Relaxed point defects in Zn3As2 (P42/nmc)

Each is one defect in a periodic cell, named by the atoms that it adds and removes. Nearby atoms may have rearranged, and its site needn't be the most stable one. Unless it was free, the lattice is the bulk crystal's, which may come from another functional.

One interstitial As atom (As33Zn48, charge -2, atomic moments summing to 0.5 μB), relaxed in r2SCAN+rVV10:
81
Lattice="-8.2802 -8.2802 0 8.2802 -8.2802 0 0 -8.2802 11.6682" pbc="T T T"
As -2.001 -10.381 0.115
As -2.021 -2.104 0.11
As 6.108 -6.381 0.182
As -2.137 -6.296 0.242
Zn 0.029 -13.736 0.716
Zn 0.134 -1.141 1.015
As 1.834 -15.28 1.136
Zn -4.187 -9.966 1.228
Zn 4.063 -10.199 1.305
Zn 0.184 -10.076 1.395
Zn 0.076 -6.28 1.39
Zn 3.989 -6.408 1.471
Zn 2.017 -4.011 1.535
Zn -4.082 -6.542 1.687
Zn -1.962 -4.028 1.778
Zn -2.111 -12.287 1.888
Zn 2.076 -12.98 2.123
As -4.25 -12.438 2.892
As 0.014 -8.213 2.922
As 4.208 -12.368 2.957
As -0.009 -12.254 3.047
As 4.005 -8.363 2.956
As 0.097 -4.139 2.97
As -0.083 -16.625 3.139
As -4.12 -8.507 3.179
Zn -2.224 -16.87 4.153
Zn -1.98 -8.444 4.221
Zn 2.03 -16.827 4.331
Zn 1.998 -8.321 4.288
Zn -0.011 -14.366 4.357
Zn 0.024 -18.786 4.504
Zn -4.19 -14.297 4.492
Zn 4.094 -14.303 4.519
Zn 0.048 -5.978 4.538
Zn 3.971 -10.607 4.604
Zn -0.024 -10.379 4.587
Zn -4.273 -10.763 4.665
As -2.059 -14.591 5.688
As 2.027 -14.53 5.831
As 6.156 -10.584 5.755
As -2.151 -10.437 5.83
As -2.096 -6.31 5.755
As -6.166 -14.524 5.942
As 2.002 -10.394 6.001
As 2.034 -18.749 6.078
Zn -2.246 -16.718 6.955
Zn -2.251 -12.582 7.072
Zn -2.396 -8.353 7.115
Zn 2.355 -16.575 7.211
Zn 5.843 -12.588 7.155
Zn 2.455 -8.323 7.189
Zn 2.198 -12.525 7.26
Zn -0.189 -18.538 7.409
Zn -0.113 -14.492 7.449
Zn -0.08 -6.271 7.426
Zn -6.061 -12.542 7.501
Zn -0.269 -10.481 7.537
As -0.22 -20.667 8.528
As -0.121 -8.35 8.623
As -3.863 -16.481 8.708
As -0.052 -16.522 8.725
As -3.955 -12.25 8.691
As -0.056 -12.494 8.814
As 4.08 -12.314 8.783
As 4.19 -16.391 8.856
Zn -6.287 -16.739 9.843
Zn -3.753 -18.554 9.934
Zn -3.693 -14.344 9.912
Zn 4.296 -18.521 10.023
Zn 4.387 -14.297 10.073
Zn 1.891 -16.575 10.25
Zn 1.909 -12.478 10.313
Zn 6.544 -16.588 10.409
Zn 1.246 -20.597 10.521
Zn -1.724 -16.541 10.486
Zn -1.88 -12.483 10.464
Zn -1.518 -20.802 10.632
As -5.984 -14.463 10.575
As 2.081 -10.316 11.519
As 2.067 -18.613 11.561
As 2.059 -14.532 11.638

One interstitial Zn atom (As32Zn49, charge +2), relaxed in r2SCAN+rVV10:
81
Lattice="-8.2802 -8.2802 0 8.2802 -8.2802 0 0 -8.2802 11.6682" pbc="T T T"
As -2.065 -2.202 0.043
As -2.102 -10.474 0.078
As 2.054 -2.206 0.131
As 2.068 -10.483 0.154
Zn 0.021 -6.5 1.135
Zn 0.022 -14.659 1.172
Zn -4.035 -6.615 1.277
Zn 4.255 -6.607 1.283
Zn -0.043 -1.796 1.414
Zn -0.05 -10.117 1.545
Zn -4.243 -10.34 1.567
Zn 4.28 -10.338 1.553
Zn 1.957 -12.663 1.749
Zn -2.227 -12.648 1.683
Zn -2.225 -4.391 1.7
Zn 1.939 -4.398 1.773
As 0.126 -16.398 2.872
As -0.157 -12.393 2.892
As 0.124 -8.122 2.922
As -0.163 -4.091 2.885
As -4.263 -12.597 2.99
As 4.01 -12.595 2.995
As -3.944 -8.347 2.971
As 4.296 -8.339 2.973
Zn 2.197 -16.43 4.075
Zn 2.191 -8.127 4.132
Zn -1.905 -16.41 4.176
Zn -1.896 -8.152 4.236
Zn -0.037 -18.726 4.388
Zn 4.154 -10.717 4.546
Zn -0.028 -10.505 4.474
Zn 4.131 -14.417 4.636
Zn -0.109 -14.178 4.564
Zn -4.08 -10.72 4.55
Zn -0.123 -5.819 4.595
Zn -4.17 -14.369 4.687
As 2.068 -18.524 5.708
As -2.071 -18.526 5.808
As 2.066 -10.249 5.758
As -6.331 -14.405 5.902
As 1.966 -14.436 5.878
As -2.063 -10.271 5.855
As -2.093 -14.456 6.011
As 6.175 -14.453 6.014
Zn 2.338 -16.558 7.121
Zn 2.37 -12.351 7.077
Zn -5.863 -12.309 7.062
Zn -2.408 -16.578 7.241
Zn 6.049 -12.303 7.188
Zn 2.232 -8.256 7.173
Zn 0.079 -18.86 7.282
Zn -2.158 -12.33 7.268
Zn -2.311 -8.294 7.285
Zn 0.099 -10.619 7.431
Zn 0.035 -14.802 7.561
Zn 0.023 -6.571 7.59
As 0.088 -20.925 8.668
As 0.103 -12.699 8.718
As -4.121 -12.04 8.749
As 4.151 -12.045 8.74
As -0.038 -16.918 8.831
As -4.248 -16.319 8.832
As 4.065 -16.318 8.834
As -0.026 -8.644 8.82
Zn -4.129 -14.179 9.892
Zn 4.06 -14.17 9.896
Zn -1.963 -20.799 10.182
Zn -4.266 -18.376 10.168
Zn 4.121 -18.375 10.194
Zn 2.032 -20.815 10.308
Zn 0.005 -18.947 10.334
Zn -2.046 -16.657 10.288
Zn 6.346 -16.689 10.34
Zn -1.786 -12.446 10.269
Zn 1.906 -16.644 10.367
Zn 1.868 -12.482 10.399
Zn -6.515 -16.687 10.456
As -2.045 -14.545 11.544
As 6.244 -14.548 11.537
As -6.1 -14.592 11.65
As 2.187 -14.593 11.665

As in place of one Zn atom (As33Zn47, charge +1), loosely relaxed in r2SCAN+rVV10:
80
Lattice="-8.2802 -8.2802 0 8.2802 -8.2802 0 0 -8.2802 11.6682" pbc="T T T"
As -1.901 -14.565 0.044
As 2.205 -6.31 0.001
As -2.051 -6.243 0.047
As -1.996 -2.191 0.006
Zn 0.065 -9.914 1.164
Zn 0.109 -1.791 1.212
As 0.274 -14.489 1.331
Zn -4.13 -10.19 1.288
Zn 4.171 -10.184 1.282
Zn -4.188 -6.51 1.294
Zn 0.07 -6.253 1.343
Zn 4.293 -6.461 1.38
Zn 1.945 -4.181 1.641
Zn -2.276 -4.098 1.749
Zn -2.257 -12.245 1.853
Zn 1.83 -12.001 2.008
As 0.211 -16.526 2.774
As 3.928 -12.574 2.948
As -4.016 -8.369 2.912
As 4.3 -8.375 2.911
As 0.19 -8.18 2.852
As -0.15 -4.044 2.87
As -4.353 -12.531 2.983
As -0.251 -12.052 3.153
Zn -1.857 -16.441 4.032
Zn -1.915 -8.209 4.058
Zn 2.191 -16.461 4.178
Zn 2.229 -8.226 4.151
Zn 4.07 -10.671 4.515
Zn -4.222 -10.607 4.503
Zn -0.042 -5.899 4.472
Zn 0.009 -18.88 4.564
Zn -4.233 -14.353 4.589
Zn 4.043 -14.36 4.591
Zn -0.069 -13.909 4.666
Zn -0.059 -10.176 4.658
As 6.182 -10.261 5.726
As -2.126 -14.518 5.837
As -2.114 -6.226 5.794
As 2.039 -18.519 5.87
As 1.967 -14.46 5.907
As -2.228 -10.2 5.878
As 2.086 -10.207 5.918
As 1.959 -6.169 5.877
Zn 6.066 -12.399 7.049
Zn -2.322 -12.393 7.063
Zn -2.351 -16.603 7.165
Zn -5.992 -12.372 7.152
Zn 2.335 -12.365 7.163
Zn -2.45 -8.209 7.228
Zn 2.195 -16.525 7.303
Zn 2.212 -8.2 7.287
Zn -0.122 -10.645 7.362
Zn -0.068 -18.879 7.451
Zn -0.119 -14.848 7.525
Zn -0.103 -6.564 7.502
As 0.025 -21.008 8.633
As 0.022 -12.723 8.631
As -4.101 -12.159 8.709
As 4.266 -12.186 8.691
As -0.104 -8.66 8.716
As -0.06 -16.897 8.816
As -4.116 -16.381 8.795
As 4.078 -16.334 8.899
Zn -3.828 -14.256 9.835
Zn -4.011 -18.471 10.02
Zn 4.101 -14.213 9.96
Zn 4.26 -18.458 10.068
Zn 1.918 -20.928 10.23
Zn -6.446 -16.816 10.179
Zn 1.86 -12.555 10.236
Zn -1.707 -20.819 10.332
Zn -1.704 -12.488 10.329
Zn 1.818 -16.655 10.398
Zn -1.883 -16.598 10.413
Zn 6.445 -16.606 10.396
As -6.113 -14.79 11.413
As 2.105 -18.868 11.594
As 2.136 -10.551 11.575
As -2.009 -18.773 11.666

Zn in place of one As atom (As31Zn49, charge +1), relaxed in r2SCAN+rVV10:
80
Lattice="-8.2802 -8.2802 0 8.2802 -8.2802 0 0 -8.2802 11.6682" pbc="T T T"
As -2.032 -10.401 0.002
As -2 -2.107 0.007
As 2.052 -2.224 0.092
As 2.098 -10.398 0.165
Zn -0.035 -15.331 0.747
Zn 4.191 -6.549 1.281
Zn -3.932 -6.28 1.253
Zn 0.056 -6.333 1.311
Zn -4.086 -10.241 1.363
Zn 4.236 -10.246 1.393
Zn -0.044 -10.109 1.425
Zn -0.012 -1.903 1.481
Zn -2.112 -12.572 1.643
Zn 2.081 -12.614 1.639
Zn -2.138 -4.219 1.713
Zn 1.969 -4.231 1.765
As -4.109 -8.208 2.743
As -0.03 -12.442 2.821
As 0.041 -16.426 2.917
As -4.189 -12.534 2.899
As 4.208 -8.329 2.938
As 0.027 -8.15 2.915
As 4.08 -12.494 2.985
As -0.109 -4.097 2.998
Zn 2.167 -16.409 4.051
Zn -2.087 -8.172 4.08
Zn 2.109 -8.163 4.121
Zn -2.014 -16.401 4.183
Zn -0.056 -18.657 4.448
Zn 0.034 -10.551 4.393
Zn -0.056 -14.168 4.535
Zn 4.22 -10.584 4.543
Zn 4.17 -14.37 4.556
Zn -4.121 -14.344 4.566
Zn -4.137 -10.883 4.647
Zn -0.047 -5.926 4.619
As 2.056 -18.498 5.726
As -2.071 -10.256 5.749
As 2.04 -14.395 5.828
As 2.103 -10.197 5.759
As -2.083 -18.426 5.934
As -6.22 -14.4 5.864
As 6.195 -14.46 5.956
As -2.092 -14.438 5.96
Zn 2.26 -16.496 7.114
Zn -5.94 -12.308 7.112
Zn 2.378 -12.307 7.065
Zn 5.908 -12.32 7.076
Zn -2.205 -12.312 7.188
Zn -2.333 -8.277 7.226
Zn 2.293 -8.201 7.217
Zn 0.093 -10.603 7.302
Zn 0.064 -18.874 7.441
Zn -2.413 -16.432 7.391
Zn 0.063 -14.797 7.504
Zn 0.068 -6.481 7.536
As 0.086 -12.654 8.604
As 0.148 -20.96 8.743
As -0.084 -8.619 8.656
As -0.023 -16.859 8.763
As 4.029 -16.386 8.798
As -4.123 -12.164 8.772
As 4.152 -12.133 8.756
As -4.332 -16.284 9.015
Zn 4.119 -14.256 9.919
Zn -4.247 -18.421 10.134
Zn 4.071 -18.431 10.125
Zn -1.774 -20.65 10.241
Zn 6.29 -16.623 10.227
Zn -4.142 -14.154 10.19
Zn -1.71 -12.347 10.24
Zn 1.984 -20.574 10.306
Zn -1.923 -16.6 10.324
Zn 1.855 -12.49 10.305
Zn 1.769 -16.634 10.397
Zn -6.96 -16.722 10.617
As 6.164 -14.478 11.531
As -1.907 -14.433 11.521
As 2.127 -14.551 11.647
Zn -6.127 -14.641 11.663

Zn in place of one As atom (As31Zn49, charge +3), relaxed in r2SCAN+rVV10:
80
Lattice="-8.2802 -8.2802 0 8.2802 -8.2802 0 0 -8.2802 11.6682" pbc="T T T"
As -2.053 -14.476 0
As -6.194 -10.306 0.043
As 2.124 -10.346 0.008
As 2.112 -6.189 0.028
As 2.091 -14.506 0.054
Zn 0.005 -9.983 1.175
Zn 0.004 -6.56 1.222
Zn -0.001 -14.481 1.321
Zn 4.193 -10.102 1.334
Zn -0.015 -2.099 1.298
Zn -4.127 -10.147 1.361
Zn -4.119 -6.385 1.378
Zn 4.18 -6.402 1.361
Zn -2.153 -12.349 1.676
Zn 2.016 -12.329 1.712
Zn -2.176 -4.174 1.659
Zn 2.035 -4.167 1.711
Zn 0.133 -16.586 2.728
As -4.197 -12.396 2.941
As -0.083 -12.442 2.9
As 4.07 -12.401 2.935
As -4.125 -8.276 2.935
As 0.088 -8.306 2.944
As 4.356 -8.268 2.943
As -0.086 -4.159 2.879
Zn 2.221 -8.311 4.118
Zn -2.019 -8.297 4.177
Zn -0.064 -18.717 4.333
Zn -1.918 -16.564 4.317
Zn -0.061 -14.448 4.335
Zn 2.226 -16.582 4.365
Zn -4.146 -14.226 4.531
Zn -0.074 -10.611 4.542
Zn 4.134 -10.56 4.53
Zn -0.062 -6.003 4.508
Zn 4.115 -14.185 4.573
Zn -4.165 -10.583 4.554
As 1.961 -18.654 5.779
As -2.061 -18.624 5.835
As -2.065 -14.526 5.834
As 1.975 -14.52 5.769
As 2.024 -10.389 5.788
As 2.031 -6.241 5.768
As 6.173 -14.523 5.854
As -2.115 -10.34 5.878
Zn 2.244 -8.306 7.122
Zn -2.302 -16.575 7.218
Zn 2.247 -16.576 7.183
Zn -6.014 -12.5 7.161
Zn 6.116 -12.466 7.227
Zn -2.187 -12.408 7.21
Zn 2.263 -12.389 7.203
Zn -2.297 -8.281 7.243
Zn 0.029 -18.541 7.488
Zn 0.024 -14.463 7.455
Zn 0.015 -10.262 7.488
Zn 0.01 -6.199 7.475
As 0.061 -20.654 8.697
As -4.127 -12.511 8.707
As 4.165 -12.465 8.721
As 0.052 -12.365 8.7
As -4.2 -16.622 8.774
As 4.086 -16.61 8.793
As -0.011 -16.493 8.776
As -0.008 -8.223 8.767
Zn -4.132 -18.696 9.996
Zn 4.132 -18.72 9.967
Zn -4.148 -14.542 10.008
Zn 4.118 -14.512 10.017
Zn -1.788 -20.703 10.324
Zn -1.922 -16.561 10.281
Zn 1.867 -16.546 10.336
Zn 6.421 -16.55 10.341
Zn -1.814 -12.443 10.321
Zn 1.866 -20.716 10.375
Zn -6.444 -16.542 10.367
Zn 1.85 -12.392 10.392
As -2.079 -18.641 11.639
As -2.063 -10.363 11.638
As -2.074 -14.485 11.657

Zn in place of one As atom (As31Zn49, charge -1), loosely relaxed in r2SCAN+rVV10:
80
Lattice="-8.2802 -8.2802 0 8.2802 -8.2802 0 0 -8.2802 11.6682" pbc="T T T"
As 2.072 -6.27 0.023
As 1.98 -14.572 0.088
As 2.058 -2.172 0.102
As 1.925 -10.474 0.271
Zn -4.084 -6.599 1.201
Zn 4.223 -6.617 1.205
Zn -0.077 -6.253 1.208
Zn -0.091 -1.778 1.272
Zn -0.26 -14.385 1.403
Zn -2.041 -12.541 1.412
Zn 4.096 -10.33 1.41
Zn -4.083 -10.215 1.364
Zn -0.205 -10.132 1.586
Zn -2.06 -4.308 1.559
Zn 2.091 -4.262 1.819
Zn 2.022 -13.367 2.484
As -0.171 -16.46 2.83
As -4.024 -12.536 2.837
As 4.224 -12.536 2.941
Zn -0.15 -12.299 2.861
As -4.176 -8.31 2.938
As 4.101 -8.345 2.936
As -0.163 -8.022 2.88
As -0.043 -4.055 2.897
Zn 1.949 -16.536 3.997
Zn 1.955 -8.199 3.999
Zn -2.128 -16.456 4.228
Zn 0.003 -10.426 4.341
Zn -2.137 -8.122 4.251
Zn -0.082 -18.698 4.445
Zn 0.335 -14.155 4.416
Zn -3.97 -14.326 4.508
Zn -3.996 -10.707 4.463
Zn 4.249 -10.65 4.514
Zn 0.043 -5.885 4.529
Zn 4.378 -14.229 4.678
As -6.159 -10.317 5.632
As 2.138 -10.226 5.702
As -6.102 -14.406 5.758
As -1.814 -14.282 5.78
As -2.053 -18.494 5.931
As 2.262 -14.514 5.886
As -2.023 -10.211 5.863
As 6.375 -14.383 6.054
Zn 2.334 -12.347 7.044
Zn 2.449 -16.673 7.089
Zn -5.977 -12.361 7.09
Zn 2.458 -8.229 7.062
Zn -2.18 -16.358 7.225
Zn -2.293 -12.294 7.225
Zn 6.016 -12.287 7.31
Zn 0.168 -10.57 7.33
Zn -2.286 -8.211 7.305
Zn 0.165 -18.831 7.385
Zn 0.216 -14.708 7.491
Zn 0.255 -6.454 7.55
As 0.089 -20.896 8.7
As 0.099 -16.801 8.696
As 0.057 -12.611 8.66
As 0.101 -8.573 8.693
As -4.143 -16.215 8.79
As -4.23 -12.082 8.768
As 4.058 -12.08 8.767
As 4.052 -16.353 8.855
Zn 4.02 -14.207 9.965
Zn -4.36 -14.147 10.001
Zn -4.249 -18.306 10.074
Zn 6.363 -16.775 10.121
Zn -1.932 -20.781 10.203
Zn 3.9 -18.39 10.184
Zn -1.874 -16.667 10.153
Zn -1.92 -12.469 10.153
Zn 1.789 -12.447 10.382
Zn -6.626 -16.643 10.535
Zn 1.648 -20.719 10.575
Zn 1.647 -16.707 10.598
As 6.172 -14.687 11.391
As -2.104 -14.563 11.456
As -2.077 -18.684 11.58
As -2.133 -10.487 11.623

Zn in place of one As atom (As31Zn49, charge -3), loosely relaxed in r2SCAN+rVV10:
80
Lattice="-8.2802 -8.2802 0 8.2802 -8.2802 0 0 -8.2802 11.6682" pbc="T T T"
As -2.023 -14.436 0.034
As -1.959 -10.339 0.017
As -1.895 -6.151 0.035
As -2.034 -2.088 0.02
Zn 0.132 -15.07 1.034
Zn -4.117 -6.641 1.026
Zn 0.156 -10.244 1.34
Zn -4.029 -10.109 1.314
Zn 0.098 -6.413 1.317
Zn 4.178 -6.39 1.315
Zn 0.031 -1.912 1.301
Zn 4.171 -10.169 1.368
Zn 1.906 -4.12 1.631
Zn 1.808 -13.038 1.776
Zn -2.215 -12.457 1.767
Zn -2.312 -4.347 1.792
As 0.155 -16.613 2.942
As -4.339 -12.418 2.94
As 3.858 -12.356 2.906
As -3.955 -8.257 2.94
As 0.22 -8.284 2.873
As 4.259 -8.227 2.924
As -0.176 -4.096 2.905
As -0.151 -12.249 2.979
Zn -1.946 -16.612 4.111
Zn -1.845 -8.314 4.105
Zn 2.23 -16.558 4.167
Zn 2.204 -8.293 4.238
Zn 0.025 -14.258 4.372
Zn -4.195 -10.478 4.435
Zn -0.019 -18.799 4.506
Zn -4.181 -14.256 4.526
Zn 4.139 -14.179 4.506
Zn 4.052 -10.585 4.519
Zn 0.033 -5.973 4.485
Zn -0.049 -10.487 4.602
As -2.035 -14.495 5.732
As 2.049 -14.476 5.815
As 6.145 -10.336 5.794
As -2.063 -6.22 5.775
As 2.047 -18.613 5.875
As -6.225 -14.488 5.898
As 2.042 -10.296 5.931
As -2.183 -10.247 5.85
Zn -2.206 -12.406 7.037
Zn -2.347 -16.534 7.1
Zn 2.256 -16.531 7.189
Zn -5.918 -12.391 7.236
Zn 2.337 -12.423 7.192
Zn 6.166 -12.42 7.155
Zn -2.329 -8.212 7.209
Zn 2.264 -8.264 7.315
Zn -0.097 -18.563 7.463
Zn -0.06 -14.503 7.464
Zn -0.103 -10.351 7.476
Zn -0.023 -6.234 7.518
As 0.072 -20.662 8.665
As -3.941 -12.426 8.682
As 0.065 -12.424 8.688
As 4.266 -12.4 8.714
As -0.069 -8.313 8.748
As -4.059 -16.485 8.781
As -0.042 -16.533 8.765
As 4.117 -16.487 8.807
Zn 4.066 -18.652 9.901
Zn -4.103 -18.593 9.928
Zn -4.58 -14.415 9.934
Zn 4.233 -14.414 10.061
Zn -1.823 -12.42 10.322
Zn 1.931 -12.431 10.273
Zn -1.701 -20.673 10.381
Zn 6.33 -16.587 10.367
Zn -1.946 -16.492 10.355
Zn 1.786 -16.526 10.386
Zn 1.799 -20.709 10.524
Zn -6.933 -16.551 10.783
As -6.092 -18.699 11.646
As 2.179 -18.547 11.613
Zn -6.189 -14.501 11.623
As 2.139 -14.448 11.641

Zn in place of one As atom (As31Zn49, charge +2, atomic moments summing to 0.6 μB), relaxed in r2SCAN+rVV10:
80
Lattice="-8.2802 -8.2802 0 8.2802 -8.2802 0 0 -8.2802 11.6682" pbc="T T T"
As -1.997 -14.421 0.008
As -2.084 -10.348 0.007
As 2.132 -6.213 0.019
As -6.178 -6.237 0.057
As 2.025 -2.072 0.062
Zn 0.017 -10.094 1.222
Zn 0 -6.488 1.249
Zn 4.168 -10.109 1.323
Zn -4.078 -6.387 1.342
Zn 4.224 -6.399 1.334
Zn 0.036 -14.449 1.381
Zn -4.17 -10.142 1.352
Zn -0.091 -2.074 1.428
Zn -2.182 -12.333 1.735
Zn 1.96 -12.349 1.72
Zn -2.211 -4.185 1.655
Zn 1.98 -4.198 1.721
Zn 0.209 -16.603 2.749
As 4.024 -12.421 2.939
As -4.064 -8.264 2.93
As 0.146 -8.313 2.888
As 4.366 -8.267 2.912
As -0.14 -4.276 2.894
As -4.25 -12.409 2.96
As -0.118 -12.436 2.983
Zn -1.944 -8.3 4.141
Zn 2.25 -8.245 4.114
Zn -0.143 -18.746 4.213
Zn -1.899 -16.625 4.252
Zn 2.234 -16.325 4.287
Zn 0.055 -14.557 4.303
Zn -4.119 -14.251 4.54
Zn 4.106 -10.557 4.516
Zn -4.201 -10.543 4.534
Zn -0.052 -6.075 4.545
Zn 4.126 -14.17 4.612
Zn -0.066 -10.548 4.56
As 1.898 -18.507 5.651
As -2.026 -14.598 5.808
As 6.2 -10.389 5.817
As 2.029 -10.269 5.807
As 2.048 -6.184 5.801
As 2.004 -14.391 5.887
As -2.141 -10.346 5.872
As -2.11 -6.305 5.887
Zn -2.148 -12.456 7.144
Zn -6.022 -12.343 7.063
Zn -2.338 -16.633 7.208
Zn 2.279 -16.513 7.154
Zn 6.143 -12.479 7.198
Zn 2.326 -12.283 7.189
Zn 2.244 -8.22 7.184
Zn -2.332 -8.325 7.287
Zn 0.056 -18.575 7.438
Zn -0.002 -14.534 7.495
Zn -0.012 -10.306 7.489
Zn 0.023 -6.24 7.491
As -4.135 -12.513 8.624
As 0.081 -20.683 8.675
As 0.066 -12.414 8.683
As 4.21 -12.441 8.729
As -4.204 -16.63 8.822
As -0.032 -16.574 8.787
As 4.056 -16.63 8.837
As -0.033 -8.274 8.777
Zn 4.167 -18.771 9.965
Zn -4.144 -14.512 9.971
Zn 4.131 -14.5 10.005
Zn -4.18 -18.711 10.057
Zn -1.789 -20.654 10.311
Zn 1.894 -20.742 10.334
Zn -1.93 -16.563 10.302
Zn -1.81 -12.407 10.273
Zn -6.522 -16.574 10.432
Zn 1.834 -16.576 10.363
Zn 6.445 -16.522 10.425
Zn 1.862 -12.428 10.376
As -2.05 -14.45 11.604
As -2.077 -10.376 11.635
As 2.115 -18.668 11.664

Zn in place of one As atom (As31Zn49, charge -2, atomic moments summing to 0.6 μB), relaxed in r2SCAN+rVV10:
80
Lattice="-8.2802 -8.2802 0 8.2802 -8.2802 0 0 -8.2802 11.6682" pbc="T T T"
As -1.965 -10.32 0.027
As 2.176 -10.244 0.027
As -2.013 -2.066 0.02
Zn 0.108 -15.034 0.96
Zn -3.989 -6.526 1.045
Zn -4.049 -10.123 1.31
Zn 4.2 -6.426 1.295
Zn 0.042 -1.923 1.34
Zn 0.122 -10.217 1.398
Zn 4.22 -10.197 1.391
Zn 0.125 -6.411 1.37
Zn 1.849 -4.12 1.611
Zn 1.697 -12.871 1.684
Zn -2.275 -12.451 1.755
Zn -2.346 -4.34 1.763
As 0.184 -16.556 2.898
As -4.399 -12.425 2.926
As 3.8 -12.398 2.88
As 0.218 -8.276 2.923
As -3.952 -8.22 2.868
As 4.314 -8.239 2.919
As -0.221 -4.109 2.911
As -0.234 -12.261 2.991
Zn -1.895 -16.548 4.125
Zn 2.263 -16.507 4.123
Zn -1.885 -8.296 4.107
Zn 2.255 -8.264 4.215
Zn -0.001 -14.234 4.416
Zn -4.18 -10.533 4.441
Zn -0.004 -18.79 4.489
Zn -4.171 -14.243 4.531
Zn 4.139 -14.183 4.499
Zn 4.088 -10.61 4.491
Zn 0.002 -5.988 4.506
Zn -0.062 -10.494 4.611
As 2.053 -18.566 5.84
As -2.061 -14.486 5.778
As 2.041 -14.461 5.813
As 6.169 -10.339 5.791
As -2.088 -6.232 5.806
As -6.237 -14.461 5.889
As -2.2 -10.28 5.869
As 2.063 -10.259 5.887
Zn -2.365 -16.552 7.099
Zn -2.243 -12.415 7.143
Zn 2.372 -12.393 7.125
Zn 2.233 -16.502 7.193
Zn -5.885 -12.351 7.184
Zn 6.134 -12.434 7.162
Zn -2.359 -8.246 7.211
Zn 2.253 -8.235 7.306
Zn -0.062 -10.366 7.438
Zn -0.07 -18.611 7.471
Zn -0.047 -14.533 7.476
Zn -0.015 -6.261 7.535
As 0.12 -20.706 8.696
As 4.239 -12.457 8.711
As 0.102 -12.44 8.65
As -0.091 -8.347 8.731
As -4.08 -16.585 8.785
As -0.072 -16.573 8.763
As 4.084 -16.573 8.819
As -4.031 -12.51 8.776
Zn -4.096 -18.669 9.965
Zn 4.078 -18.706 9.976
Zn 4.218 -14.475 10.031
Zn -4.387 -14.566 10.067
Zn -1.736 -20.618 10.325
Zn 1.778 -16.541 10.35
Zn -1.76 -12.355 10.292
Zn 1.923 -12.438 10.291
Zn 6.317 -16.572 10.36
Zn -1.958 -16.496 10.373
Zn 1.811 -20.632 10.533
Zn -6.911 -16.509 10.721
As -6.123 -18.672 11.64
As 2.141 -14.472 11.648
As -1.811 -14.381 11.647
As -2.032 -22.672 11.65
Zn -6.134 -14.494 11.665
